Relaxed structures: Fm-3m VN(100) on P21/c MoO2(10-1)

10 cells of VN(100) on 3 of MoO2(10-1), with [011] along [101]; the film is strained by +0.7% and −4.0% in the plane and +1.1% along its normal. The learned potential PET-MAD placed the film on the substrate, for up to three pairs of terminations. DFT then relaxed up to 6 Å on each side of the interface, with the rest of the substrate held and the rest of the film rigid, and the same atoms of each slab alone.

The interface (30 Mo, 60 N, 60 O and 60 V atoms), relaxed in r2SCAN+rVV10:
210
Lattice="0 5.5687 0 -14.5955 0 0 0 0 38.4" pbc="T T F"
O -12.093 3.88 6.865
O -7.228 3.88 6.865
O -2.363 3.88 6.865
O -11.591 1.195 7.163
O -6.726 1.195 7.163
O -1.861 1.195 7.163
Mo -12.15 5.237 8.183
Mo -7.285 5.237 8.183
Mo -2.42 5.237 8.183
Mo -12.094 2.646 8.33
Mo -7.229 2.646 8.33
Mo -2.364 2.646 8.33
O -13.25 1.166 9.056
O -8.385 1.166 9.056
O -3.52 1.166 9.056
O -13.294 3.983 9.219
O -8.429 3.983 9.219
O -3.564 3.983 9.219
O -10.809 5.324 9.481
O -5.944 5.324 9.481
O -1.079 5.324 9.481
O -10.729 2.633 9.606
O -5.864 2.633 9.606
O -0.999 2.633 9.606
Mo -14.585 1.041 10.59
Mo -9.72 1.041 10.59
Mo -4.855 1.041 10.59
Mo -9.771 4.136 10.711
Mo -4.906 4.136 10.711
Mo -0.041 4.136 10.711
O -13.626 2.561 11.57
O -8.761 2.561 11.57
O -3.896 2.561 11.57
O -13.513 5.424 11.73
O -8.648 5.424 11.73
O -3.783 5.424 11.73
O -11.107 1.197 11.909
O -6.242 1.197 11.909
O -1.377 1.197 11.909
O -11.195 4.048 12.067
O -6.33 4.048 12.067
O -1.464 4.048 12.067
Mo -12.201 2.472 12.97
Mo -7.336 2.472 12.97
Mo -2.471 2.472 12.97
Mo -12.125 0.005 13.133
Mo -7.26 0.005 13.133
Mo -2.395 0.005 13.133
O -13.118 3.998 14.036
O -8.269 3.989 13.953
O -3.448 4 14.049
O -8.367 1.282 14.112
O -13.239 1.289 14.182
O -3.541 1.293 14.192
O -10.778 2.642 14.323
O -1.091 2.634 14.34
O -6.007 2.622 14.443
O -10.662 5.496 14.483
O -0.966 5.499 14.489
O -5.902 5.493 14.605
Mo -9.626 3.926 15.331
Mo -14.589 3.909 15.383
Mo -9.655 1.474 15.457
Mo -0.064 1.45 15.521
Mo -4.896 3.91 15.482
Mo -4.951 1.45 15.636
O -8.649 5.418 16.349
O -8.521 2.755 16.488
O -3.863 5.421 16.476
O -13.62 5.464 16.5
O -13.555 2.708 16.634
O -3.755 2.732 16.634
O -11.022 4.067 16.787
O -1.342 4.112 16.759
O -11.018 1.313 16.852
O -1.369 1.361 17.049
O -6.2 4.101 17.026
O -6.29 1.357 17.206
Mo -12.135 5.466 17.623
Mo -12.086 2.713 17.727
Mo -2.532 5.383 17.774
Mo -2.415 2.93 17.939
Mo -7.553 5.377 17.893
Mo -7.463 2.938 18.099
O -8.59 1.326 18.734
O -8.89 4.18 18.803
O -12.197 1.265 19.033
O -3.102 1.31 18.955
O -12.169 4.139 19.05
O -3.432 4.199 19.049
N -7.312 2.777 20.437
N -7.325 5.533 20.565
V -8.76 1.372 20.733
N -1.599 2.793 20.707
N -10.399 2.728 20.824
V -8.928 4.222 20.755
N -10.363 5.54 20.776
N -1.643 5.526 20.815
N -4.545 2.718 20.886
N -13.438 5.526 20.904
V -11.925 1.181 20.964
V -5.936 1.379 20.991
V -2.994 1.367 20.956
N -13.37 2.732 21.005
V -5.986 4.12 20.962
V -3.212 4.13 20.996
V -11.943 4.157 20.996
N -4.543 5.551 20.971
V -0.253 1.392 21.131
V -0.238 4.193 21.09
V -7.545 2.692 22.614
V -7.608 5.538 22.645
V -10.268 2.719 22.683
V -10.436 5.48 22.748
V -1.651 0.093 22.906
N -8.967 1.317 22.901
N -6.061 1.337 22.898
V -1.601 2.619 22.852
V -4.574 2.895 22.906
N -8.939 4.124 22.904
N -6.168 4.133 22.896
V -13.166 5.435 22.906
N -0.064 1.311 23.045
N -11.801 1.36 22.999
N -3.191 1.367 22.999
V -13.26 2.793 23.002
N -11.748 4.057 23.035
N -3.004 4.128 23.026
N -0.199 4.148 22.99
V -4.588 5.375 22.968
N -7.478 2.732 24.915
N -7.525 5.556 24.902
N -10.286 2.747 25.001
N -4.695 2.744 24.992
N -1.564 2.724 24.995
N -13.199 5.5 25.017
N -10.382 5.51 25.018
N -4.555 5.514 25.031
N -1.75 5.526 25.016
V -0.179 1.177 25.11
V -6.091 1.267 25.11
V -11.8 1.442 25.086
V -8.948 1.362 25.128
V -3.145 1.49 25.081
N -13.37 2.733 25.055
V -11.786 3.966 25.118
V -3.125 3.977 25.081
V -8.837 4.171 25.122
V -6.111 4.204 25.104
V -0.196 4.274 25.104
N -11.855 1.342 27.074
N -8.935 1.342 27.074
N -6.016 1.342 27.074
N -3.097 1.342 27.074
N -0.178 1.342 27.074
V -13.314 2.734 27.074
V -10.395 2.734 27.074
V -7.476 2.734 27.074
V -4.557 2.734 27.074
V -1.638 2.734 27.074
N -11.855 4.127 27.074
N -8.935 4.127 27.074
N -6.016 4.127 27.074
N -3.097 4.127 27.074
N -0.178 4.127 27.074
V -13.314 5.519 27.074
V -10.395 5.519 27.074
V -7.476 5.519 27.074
V -4.557 5.519 27.074
V -1.638 5.519 27.074
N -13.312 2.73 29.117
N -10.393 2.73 29.117
N -7.474 2.73 29.117
N -4.555 2.73 29.117
N -1.635 2.73 29.117
N -13.312 5.514 29.117
N -10.393 5.514 29.117
N -7.474 5.514 29.117
N -4.555 5.514 29.117
N -1.635 5.514 29.117
V -11.854 1.337 29.254
V -8.935 1.337 29.254
V -6.016 1.337 29.254
V -3.097 1.337 29.254
V -0.178 1.337 29.254
V -11.854 4.121 29.254
V -8.935 4.121 29.254
V -6.016 4.121 29.254
V -3.097 4.121 29.254
V -0.178 4.121 29.254
V -13.317 2.736 31.056
V -10.398 2.736 31.056
V -7.479 2.736 31.056
V -4.56 2.736 31.056
V -1.641 2.736 31.056
V -13.317 5.52 31.056
V -10.398 5.52 31.056
V -7.479 5.52 31.056
V -4.56 5.52 31.056
V -1.641 5.52 31.056
N -11.854 1.345 31.319
N -8.935 1.345 31.319
N -6.016 1.345 31.319
N -3.097 1.345 31.319
N -0.178 1.345 31.319
N -11.854 4.13 31.319
N -8.935 4.13 31.319
N -6.016 4.13 31.319
N -3.097 4.13 31.319
N -0.178 4.13 31.319

The strained slab of Fm-3m VN(100) alone (60 N and 60 V atoms), relaxed in r2SCAN+rVV10:
120
Lattice="0 5.5687 0 -14.5955 0 0 0 0 24" pbc="T T F"
N -9.953 2.7 6.718
N -7.04 2.715 6.705
N -4.111 2.703 6.7
N -1.181 2.703 6.72
N -12.863 5.481 6.747
N -9.945 5.499 6.707
N -7.033 5.48 6.707
N -4.109 5.499 6.718
N -1.185 5.499 6.731
N -12.854 2.714 6.758
V -14.286 1.311 7.024
V -11.401 1.313 7.013
V -8.491 1.314 6.986
V -5.609 1.316 6.987
V -2.647 1.333 6.984
V -14.347 4.094 7.013
V -11.381 4.109 7.019
V -8.514 4.1 6.99
V -5.551 4.095 6.982
V -2.649 4.089 7.003
V -6.983 0.047 8.817
V -7.007 2.553 8.787
V -9.952 2.841 8.849
V -4.036 2.793 8.805
V -1.274 2.788 8.823
V -9.94 5.324 8.807
V -4.127 5.452 8.801
V -1.17 5.473 8.832
V -12.925 0.052 8.863
N -11.318 1.293 8.925
N -8.576 1.298 8.897
N -5.455 1.341 8.928
N -2.659 1.314 8.913
V -12.879 2.57 8.858
N -14.296 4.087 8.933
N -11.527 4.101 8.935
N -8.365 4.084 8.905
N -5.612 4.084 8.905
N -14.442 1.357 8.965
N -2.648 4.167 8.973
N -7.072 2.648 10.917
N -4.063 2.732 10.948
N -9.879 5.439 10.925
N -7.012 5.501 10.939
N -4.219 5.49 10.947
N -12.773 2.701 10.957
N -9.961 2.716 10.953
N -1.299 2.726 10.957
N -12.938 5.511 10.961
N -1.123 5.504 10.963
V -11.358 1.206 11.06
V -2.684 1.203 11.079
V -8.545 1.279 11.064
V -5.556 1.413 11.084
V -14.343 1.477 11.085
V -14.326 3.967 11.064
V -5.639 4.004 11.073
V -8.402 4.052 11.069
V -11.408 4.218 11.061
V -2.676 4.264 11.104
N -14.338 1.321 13.033
N -11.418 1.321 13.033
N -8.499 1.321 13.033
N -5.58 1.321 13.033
N -2.661 1.321 13.033
V -12.878 2.713 13.033
V -9.959 2.713 13.033
V -7.04 2.713 13.033
V -4.121 2.713 13.033
V -1.202 2.713 13.033
N -14.338 4.105 13.033
N -11.418 4.105 13.033
N -8.499 4.105 13.033
N -5.58 4.105 13.033
N -2.661 4.105 13.033
V -12.878 5.497 13.033
V -9.959 5.497 13.033
V -7.04 5.497 13.033
V -4.121 5.497 13.033
V -1.202 5.497 13.033
N -12.876 2.708 15.076
N -9.957 2.708 15.076
N -7.037 2.708 15.076
N -4.118 2.708 15.076
N -1.199 2.708 15.076
N -12.876 5.493 15.076
N -9.957 5.493 15.076
N -7.037 5.493 15.076
N -4.118 5.493 15.076
N -1.199 5.493 15.076
V -14.337 1.315 15.212
V -11.418 1.315 15.212
V -8.499 1.315 15.212
V -5.58 1.315 15.212
V -2.66 1.315 15.212
V -14.337 4.099 15.212
V -11.418 4.099 15.212
V -8.499 4.099 15.212
V -5.58 4.099 15.212
V -2.66 4.099 15.212
V -12.881 2.714 17.015
V -9.962 2.714 17.015
V -7.043 2.714 17.015
V -4.124 2.714 17.015
V -1.205 2.714 17.015
V -12.881 5.498 17.015
V -9.962 5.498 17.015
V -7.043 5.498 17.015
V -4.124 5.498 17.015
V -1.205 5.498 17.015
N -14.337 1.324 17.278
N -11.418 1.324 17.278
N -8.499 1.324 17.278
N -5.58 1.324 17.278
N -2.661 1.324 17.278
N -14.337 4.108 17.278
N -11.418 4.108 17.278
N -8.499 4.108 17.278
N -5.58 4.108 17.278
N -2.661 4.108 17.278
